Relaxed structures: AgIn2PSe2

Biaxial strain was applied to AgIn2PSe2 in the (001) plane. Positive strain is tensile. Indices refer to the conventional cell of the ordered crystal (I-4m2). The atoms and the rest of the lattice relaxed, so that the only stress is the imposed one.

AgIn2PSe2 (I-4m2), relaxed in optPBE-vdW (VASP):
{"group": "I-4m2", "cell": {"a": 4.269, "c": 18.764}, "sites": [["Ag", "2a", 0, 0, 0], ["In", "4e", 0, 0, 0.3287], ["P", "2c", 0, 0.5, 0.25], ["Se", "4f", 0, 0.5, 0.5863]]}

AgIn2PSe2 (I-4m2), relaxed in WC (GPAW):
{"group": "I-4m2", "cell": {"a": 4.188, "c": 18.246}, "sites": [["Ag", "2a", 0, 0, 0], ["In", "4e", 0, 0, 0.3294], ["P", "2c", 0, 0.5, 0.25], ["Se", "4f", 0, 0.5, 0.5847]]}

AgIn2PSe2 (I-4m2), relaxed in LDA (SIESTA):
{"group": "I-4m2", "cell": {"a": 4.171, "c": 18.095}, "sites": [["Ag", "2a", 0, 0, 0], ["In", "4e", 0, 0, 0.3297], ["P", "2c", 0, 0.5, 0.25], ["Se", "4f", 0, 0.5, 0.5838]]}

AgIn2PSe2 (I-4m2), -1% biaxial strain in the (001) plane, relaxed in HSE06 (our DFT code):
{"group": "I-4m2", "cell": {"a": 4.162, "c": 18.821}, "sites": [["Ag", "2a", 0, 0, 0], ["In", "4e", 0, 0, 0.3282], ["P", "2c", 0, 0.5, 0.25], ["Se", "4f", 0, 0.5, 0.5883]]}

AgIn2PSe2 (I-4m2), -1% biaxial strain in the (001) plane, relaxed in PBEsol (our DFT code):
{"group": "I-4m2", "cell": {"a": 4.149, "c": 18.461}, "sites": [["Ag", "2a", 0, 0, 0], ["In", "4e", 0, 0, 0.3295], ["P", "2c", 0, 0.5, 0.25], ["Se", "4f", 0, 0.5, 0.5847]]}

AgIn2PSe2 (I-4m2), -1% biaxial strain in the (001) plane, relaxed in r2SCAN (our DFT code):
{"group": "I-4m2", "cell": {"a": 4.161, "c": 18.772}, "sites": [["Ag", "2a", 0, 0, 0], ["In", "4e", 0, 0, 0.3286], ["P", "2c", 0, 0.5, 0.25], ["Se", "4f", 0, 0.5, 0.5872]]}

AgIn2PSe2 (I-4m2), -1% biaxial strain in the (001) plane, relaxed in optPBE-vdW (VASP):
{"group": "I-4m2", "cell": {"a": 4.226, "c": 19.003}, "sites": [["Ag", "2a", 0, 0, 0], ["In", "4e", 0, 0, 0.3286], ["P", "2c", 0, 0.5, 0.25], ["Se", "4f", 0, 0.5, 0.5866]]}

AgIn2PSe2 (I-4m2), -0.5% biaxial strain in the (001) plane, relaxed in HSE06 (our DFT code):
{"group": "I-4m2", "cell": {"a": 4.183, "c": 18.707}, "sites": [["Ag", "2a", 0, 0, 0], ["In", "4e", 0, 0, 0.3283], ["P", "2c", 0, 0.5, 0.25], ["Se", "4f", 0, 0.5, 0.5882]]}

AgIn2PSe2 (I-4m2), -0.5% biaxial strain in the (001) plane, relaxed in PBEsol (our DFT code):
{"group": "I-4m2", "cell": {"a": 4.17, "c": 18.341}, "sites": [["Ag", "2a", 0, 0, 0], ["In", "4e", 0, 0, 0.3295], ["P", "2c", 0, 0.5, 0.25], ["Se", "4f", 0, 0.5, 0.5845]]}

AgIn2PSe2 (I-4m2), -0.5% biaxial strain in the (001) plane, relaxed in r2SCAN (our DFT code):
{"group": "I-4m2", "cell": {"a": 4.182, "c": 18.654}, "sites": [["Ag", "2a", 0, 0, 0], ["In", "4e", 0, 0, 0.3287], ["P", "2c", 0, 0.5, 0.25], ["Se", "4f", 0, 0.5, 0.5871]]}

AgIn2PSe2 (I-4m2), -0.5% biaxial strain in the (001) plane, relaxed in optPBE-vdW (VASP):
{"group": "I-4m2", "cell": {"a": 4.248, "c": 18.884}, "sites": [["Ag", "2a", 0, 0, 0], ["In", "4e", 0, 0, 0.3287], ["P", "2c", 0, 0.5, 0.25], ["Se", "4f", 0, 0.5, 0.5865]]}

AgIn2PSe2 (I-4m2), +0.5% biaxial strain in the (001) plane, relaxed in HSE06 (our DFT code):
{"group": "I-4m2", "cell": {"a": 4.225, "c": 18.476}, "sites": [["Ag", "2a", 0, 0, 0], ["In", "4e", 0, 0, 0.3283], ["P", "2c", 0, 0.5, 0.25], ["Se", "4f", 0, 0.5, 0.588]]}

AgIn2PSe2 (I-4m2), +0.5% biaxial strain in the (001) plane, relaxed in PBEsol (our DFT code):
{"group": "I-4m2", "cell": {"a": 4.211, "c": 18.099}, "sites": [["Ag", "2a", 0, 0, 0], ["In", "4e", 0, 0, 0.3296], ["P", "2c", 0, 0.5, 0.25], ["Se", "4f", 0, 0.5, 0.5842]]}

AgIn2PSe2 (I-4m2), +0.5% biaxial strain in the (001) plane, relaxed in r2SCAN (our DFT code):
{"group": "I-4m2", "cell": {"a": 4.224, "c": 18.414}, "sites": [["Ag", "2a", 0, 0, 0], ["In", "4e", 0, 0, 0.3287], ["P", "2c", 0, 0.5, 0.25], ["Se", "4f", 0, 0.5, 0.5869]]}

AgIn2PSe2 (I-4m2), +0.5% biaxial strain in the (001) plane, relaxed in optPBE-vdW (VASP):
{"group": "I-4m2", "cell": {"a": 4.29, "c": 18.644}, "sites": [["Ag", "2a", 0, 0, 0], ["In", "4e", 0, 0, 0.3287], ["P", "2c", 0, 0.5, 0.25], ["Se", "4f", 0, 0.5, 0.5862]]}

AgIn2PSe2 (I-4m2), +1% biaxial strain in the (001) plane, relaxed in HSE06 (our DFT code):
{"group": "I-4m2", "cell": {"a": 4.246, "c": 18.36}, "sites": [["Ag", "2a", 0, 0, 0], ["In", "4e", 0, 0, 0.3283], ["P", "2c", 0, 0.5, 0.25], ["Se", "4f", 0, 0.5, 0.5879]]}

AgIn2PSe2 (I-4m2), +1% biaxial strain in the (001) plane, relaxed in PBEsol (our DFT code):
{"group": "I-4m2", "cell": {"a": 4.232, "c": 17.976}, "sites": [["Ag", "2a", 0, 0, 0], ["In", "4e", 0, 0, 0.3296], ["P", "2c", 0, 0.5, 0.25], ["Se", "4f", 0, 0.5, 0.5841]]}

AgIn2PSe2 (I-4m2), +1% biaxial strain in the (001) plane, relaxed in r2SCAN (our DFT code):
{"group": "I-4m2", "cell": {"a": 4.245, "c": 18.293}, "sites": [["Ag", "2a", 0, 0, 0], ["In", "4e", 0, 0, 0.3287], ["P", "2c", 0, 0.5, 0.25], ["Se", "4f", 0, 0.5, 0.5868]]}

AgIn2PSe2 (I-4m2), +1% biaxial strain in the (001) plane, relaxed in optPBE-vdW (VASP):
{"group": "I-4m2", "cell": {"a": 4.312, "c": 18.522}, "sites": [["Ag", "2a", 0, 0, 0], ["In", "4e", 0, 0, 0.3288], ["P", "2c", 0, 0.5, 0.25], ["Se", "4f", 0, 0.5, 0.586]]}

AgIn2PSe2 (I-4m2), +1% biaxial strain in the (001) plane, relaxed in WC (GPAW):
{"group": "I-4m2", "cell": {"a": 4.23, "c": 18.0}, "sites": [["Ag", "2a", 0, 0, 0], ["In", "4e", 0, 0, 0.3294], ["P", "2c", 0, 0.5, 0.25], ["Se", "4f", 0, 0.5, 0.5844]]}

AgIn2PSe2 (I-4m2), +1% biaxial strain in the (001) plane, relaxed in LDA (SIESTA):
{"group": "I-4m2", "cell": {"a": 4.212, "c": 17.844}, "sites": [["Ag", "2a", 0, 0, 0], ["In", "4e", 0, 0, 0.3298], ["P", "2c", 0, 0.5, 0.25], ["Se", "4f", 0, 0.5, 0.5835]]}

AgIn2PSe2 (I-4m2), +1% biaxial strain in the (001) plane, other dimensions held, relaxed in HSE06 (our DFT code):
{"group": "I-4m2", "cell": {"a": 4.246, "c": 18.592}, "sites": [["Ag", "2a", 0, 0, 0], ["In", "4e", 0, 0, 0.3281], ["P", "2c", 0, 0.5, 0.25], ["Se", "4f", 0, 0.5, 0.5885]]}

AgIn2PSe2 (I-4m2), +1% biaxial strain in the (001) plane, other dimensions held, relaxed in PBEsol (our DFT code):
{"group": "I-4m2", "cell": {"a": 4.232, "c": 18.221}, "sites": [["Ag", "2a", 0, 0, 0], ["In", "4e", 0, 0, 0.3295], ["P", "2c", 0, 0.5, 0.25], ["Se", "4f", 0, 0.5, 0.5845]]}

AgIn2PSe2 (I-4m2), +1% biaxial strain in the (001) plane, other dimensions held, relaxed in r2SCAN (our DFT code):
{"group": "I-4m2", "cell": {"a": 4.245, "c": 18.535}, "sites": [["Ag", "2a", 0, 0, 0], ["In", "4e", 0, 0, 0.3286], ["P", "2c", 0, 0.5, 0.25], ["Se", "4f", 0, 0.5, 0.5873]]}

AgIn2PSe2 (I-4m2), +1% biaxial strain in the (001) plane, other dimensions held, relaxed in optPBE-vdW (VASP):
{"group": "I-4m2", "cell": {"a": 4.312, "c": 18.762}, "sites": [["Ag", "2a", 0, 0, 0], ["In", "4e", 0, 0, 0.3286], ["P", "2c", 0, 0.5, 0.25], ["Se", "4f", 0, 0.5, 0.5865]]}
